Relaxed structures: Pnma SrZrO3(010) on I4/mmm Ba2SnO4(001)

1 cell of SrZrO3(010) on 2 of Ba2SnO4(001), with [100] along [1-10]; the film is strained by +1.4% and +0.6% in the plane and −0.5% along its normal. The learned potential PET-MAD placed the film on the substrate, for up to three pairs of terminations. DFT then relaxed up to 6 Å on each side of the interface, with the rest of the substrate held and the rest of the film rigid, and the same atoms of each slab alone.

The interface (12 Ba, 54 O, 6 Sn, 10 Sr and 10 Zr atoms), relaxed in r2SCAN+rVV10:
92
Lattice="4.1438 4.1438 0 -4.1438 4.1438 0 0 0 51.2" pbc="T T F"
O -0.004 0.003 6.699
O -0.004 4.147 6.699
Ba -2.071 2.072 6.796
Ba 2.072 2.072 6.796
O -0.002 2.074 8.741
O -2.075 4.144 8.741
Sn -0.004 4.145 8.738
O 2.069 4.144 8.741
Sn 4.14 4.145 8.738
O -0.002 6.217 8.741
Ba 2.067 2.071 10.683
Ba 2.067 6.215 10.683
O -0.001 0.005 10.807
O -0.001 4.149 10.807
O -2.072 2.072 13.304
O 2.072 2.072 13.304
Ba 0 0 13.428
Ba 0 4.144 13.428
Sn -2.072 2.072 15.374
O 0 2.072 15.374
Sn 2.072 2.072 15.374
O -2.072 4.144 15.374
O 2.072 4.144 15.374
O 0 6.216 15.374
Ba 0 0 17.321
Ba 0 4.144 17.321
O -2.072 2.072 17.445
O 2.072 2.072 17.445
O -0.034 0.041 19.944
O 0.042 4.106 19.944
Ba 2.063 2.079 20.081
Ba 2.081 6.206 20.081
Sn -4.136 4.138 21.998
O -2.069 4.121 21.962
Sn -0.004 4.15 21.998
O -0.02 6.216 21.959
O 0.018 2.073 22.086
O 2.074 4.159 22.083
Ba 2.071 6.208 24.049
Ba 2.064 2.07 24.05
O -4.041 4.061 24.062
O -0.077 4.247 24.062
O -0.24 2.083 26.01
O 2.086 3.899 26.016
Zr 0.012 0.042 26.175
Zr 0.044 4.154 26.175
O -2.056 4.382 26.395
O 0.242 6.228 26.398
Sr -1.955 2.204 28.186
O 0.222 3.807 28.21
O 3.815 4.37 28.209
Sr -1.941 6.33 28.186
O -2.055 4.451 29.938
O 0.309 6.23 29.931
Zr -4.127 4.15 30.247
Zr 0.008 4.161 30.247
O 2.087 3.872 30.546
O -0.268 2.085 30.552
Sr 1.944 1.987 32.281
O -3.746 3.922 32.281
O -0.205 4.55 32.281
Sr 1.985 6.09 32.281
O -0.271 2.087 34.005
O 2.087 3.87 34.015
Zr 0.017 0.017 34.322
Zr 0.016 4.161 34.322
O -2.055 4.451 34.629
O 0.303 6.234 34.637
Sr -1.954 2.228 36.363
O 0.237 3.772 36.363
O 3.779 4.398 36.363
Sr -1.911 6.335 36.363
O -2.054 4.451 38.096
O 0.306 6.234 38.089
Zr 0.017 0.017 38.404
Zr 0.017 4.161 38.404
O -0.269 2.087 38.721
O 2.088 3.871 38.711
Sr 1.95 1.976 40.409
O -3.736 3.935 40.43
O -0.203 4.557 40.429
Sr 1.974 6.093 40.41
O -0.351 2.081 42.201
O 2.08 3.791 42.201
Zr -4.1 4.167 42.516
Zr 0.023 4.187 42.516
O -2.056 4.525 42.781
O 0.382 6.23 42.782
Sr -1.79 2.166 44.334
Sr 2.171 2.354 44.333
O 0.171 3.734 44.498
O 3.732 4.316 44.497

The strained slab of Pnma SrZrO3(010) alone (30 O, 10 Sr and 10 Zr atoms), relaxed in r2SCAN+rVV10:
50
Lattice="4.1438 4.1438 0 -4.1438 4.1438 0 0 0 32" pbc="T T F"
O -0.048 2.088 6.747
O 2.089 4.095 6.765
Zr -0.015 0.07 7.021
Zr 0.07 4.124 7.021
O -2.058 4.204 7.238
O 0.058 6.229 7.237
Sr -2.046 2.17 8.827
Sr -1.97 6.24 8.83
O 0.277 3.823 8.957
O 3.838 4.435 8.957
O -2.054 4.409 10.681
O 0.264 6.233 10.668
Zr -4.137 4.138 11.012
Zr -0.004 4.149 11.013
O -0.217 2.088 11.336
O 2.088 3.925 11.326
Sr 1.945 1.989 13.03
O -3.744 3.924 13.029
O -0.203 4.552 13.029
Sr 1.987 6.092 13.029
O -0.27 2.089 14.754
O 2.088 3.872 14.763
Zr 0.018 0.019 15.07
Zr 0.017 4.163 15.07
O -2.053 4.454 15.378
O 0.305 6.236 15.385
Sr -1.953 2.23 17.111
O 0.239 3.774 17.111
O 3.781 4.4 17.111
Sr -1.91 6.337 17.111
O -2.052 4.453 18.844
O 0.307 6.236 18.837
Zr 0.018 0.019 19.152
Zr 0.018 4.163 19.152
O -0.268 2.089 19.47
O 2.09 3.873 19.459
Sr 1.951 1.978 21.157
O -3.735 3.937 21.178
O -0.201 4.559 21.177
Sr 1.975 6.095 21.159
O -0.349 2.083 22.949
O 2.082 3.793 22.95
Zr -4.098 4.169 23.264
Zr 0.024 4.189 23.264
O -2.055 4.527 23.529
O 0.383 6.232 23.53
Sr -1.788 2.168 25.082
Sr 2.172 2.356 25.081
O 0.173 3.736 25.246
O 3.734 4.318 25.246

The interface (12 Ba, 54 O, 6 Sn, 10 Sr and 10 Zr atoms), relaxed in r2SCAN+rVV10:
92
Lattice="4.1438 4.1438 0 -4.1438 4.1438 0 0 0 51.84" pbc="T T F"
O -0.004 0.003 6.792
O -0.004 4.147 6.792
Ba -2.071 2.072 6.889
Ba 2.072 2.072 6.889
O -0.002 2.074 8.834
O -2.075 4.144 8.834
Sn -0.004 4.145 8.831
O 2.069 4.144 8.834
Sn 4.14 4.145 8.831
O -0.002 6.217 8.834
Ba 2.067 2.071 10.776
Ba 2.067 6.215 10.776
O -0.001 0.005 10.9
O -0.001 4.149 10.9
O -2.072 2.072 13.396
O 2.072 2.072 13.396
Ba 0 0 13.521
Ba 0 4.144 13.521
Sn -2.072 2.072 15.467
O 0 2.072 15.467
Sn 2.072 2.072 15.467
O -2.072 4.144 15.467
O 2.072 4.144 15.467
O 0 6.216 15.467
Ba 0 0 17.414
Ba 0 4.144 17.414
O -2.072 2.072 17.538
O 2.072 2.072 17.538
O -0.015 0.018 20.043
O 0.02 4.124 20.043
Ba -2.065 2.068 20.16
Ba 2.07 2.077 20.16
O 0.006 2.071 22.128
Sn -4.136 4.139 22.111
Sn -0.002 4.148 22.111
O 2.075 4.147 22.126
O -2.069 4.151 22.069
O 0.011 6.215 22.068
Ba -2.064 2.068 24.017
Ba 2.071 2.078 24.017
O -0.042 4.179 24.188
O 0.037 8.241 24.188
O 1.627 2.163 26.541
O 2.17 5.769 26.541
Sr -0.005 0.114 26.675
Sr 0.117 4.133 26.675
O -1.839 4.063 28.279
O -0.077 6.444 28.279
Zr -2.131 6.133 28.56
Zr 1.993 6.153 28.56
O -0.08 1.698 28.867
O 1.701 4.06 28.866
O -2.381 2.381 30.62
Sr -0.181 3.921 30.63
Sr 3.926 3.96 30.632
O -1.762 5.898 30.619
O -0.078 1.7 32.344
O 1.707 4.061 32.335
Zr -2.148 6.135 32.651
Zr 1.995 6.135 32.651
O -1.862 4.064 32.966
O -0.076 6.426 32.959
O 1.614 2.228 34.692
Sr -4.076 4.165 34.692
Sr 0.024 4.202 34.692
O 2.216 5.746 34.692
O -1.86 4.064 36.418
O -0.075 6.425 36.425
Zr -2.148 6.136 36.733
Zr 1.995 6.135 36.733
O -0.077 1.702 37.04
O 1.709 4.062 37.051
O -2.37 2.38 38.775
Sr -0.18 3.921 38.774
Sr 3.922 3.961 38.775
O -1.767 5.897 38.774
O -0.078 1.7 40.509
O 1.707 4.061 40.499
Zr -2.162 6.11 40.796
Zr 1.968 6.125 40.798
O -1.856 4.061 41.128
O -0.078 6.43 41.117
O 1.669 2.242 42.846
O 2.233 5.792 42.846
Sr -0.054 4.151 42.977
Sr 0.009 8.232 42.974
O -2.092 4.052 44.577
O -0.084 6.189 44.577
Zr 1.964 2.048 44.788
Zr 2.049 6.102 44.787
O -0.08 1.889 45.029
O 1.897 4.057 45.049

The strained slab of Pnma SrZrO3(010) alone (30 O, 10 Sr and 10 Zr atoms), relaxed in r2SCAN+rVV10:
50
Lattice="4.1438 4.1438 0 -4.1438 4.1438 0 0 0 32" pbc="T T F"
O 1.579 2.148 6.756
O 2.155 5.716 6.755
Sr 0.006 0.185 6.926
Sr 0.192 4.142 6.925
O -1.765 4.066 8.476
O -0.072 6.516 8.479
Zr -2.114 6.144 8.738
Zr 2.007 6.166 8.737
O -0.08 1.624 9.045
O 1.63 4.058 9.045
O -2.371 2.376 10.815
Sr -0.187 3.924 10.841
Sr 3.931 3.953 10.843
O -1.767 5.904 10.815
O -0.077 1.701 12.542
O 1.708 4.062 12.532
Zr -2.147 6.136 12.848
Zr 1.996 6.135 12.849
O -1.861 4.065 13.164
O -0.075 6.426 13.156
O 1.615 2.229 14.89
Sr -4.075 4.165 14.89
Sr 0.025 4.202 14.889
O 2.217 5.746 14.889
O -1.859 4.064 16.616
O -0.074 6.426 16.623
Zr -2.147 6.136 16.931
Zr 1.996 6.135 16.93
O -0.076 1.702 17.238
O 1.71 4.062 17.248
O -2.369 2.381 18.972
Sr -0.179 3.921 18.972
Sr 3.923 3.961 18.973
O -1.766 5.897 18.972
O -0.077 1.701 20.706
O 1.708 4.062 20.697
Zr -2.161 6.111 20.993
Zr 1.97 6.126 20.995
O -1.855 4.061 21.325
O -0.077 6.43 21.314
O 1.671 2.242 23.044
O 2.235 5.792 23.044
Sr -0.053 4.151 23.174
Sr 0.01 8.232 23.172
O -2.091 4.052 24.774
O -0.083 6.189 24.775
Zr 1.965 2.048 24.985
Zr 2.05 6.102 24.984
O -0.079 1.889 25.227
O 1.899 4.057 25.247
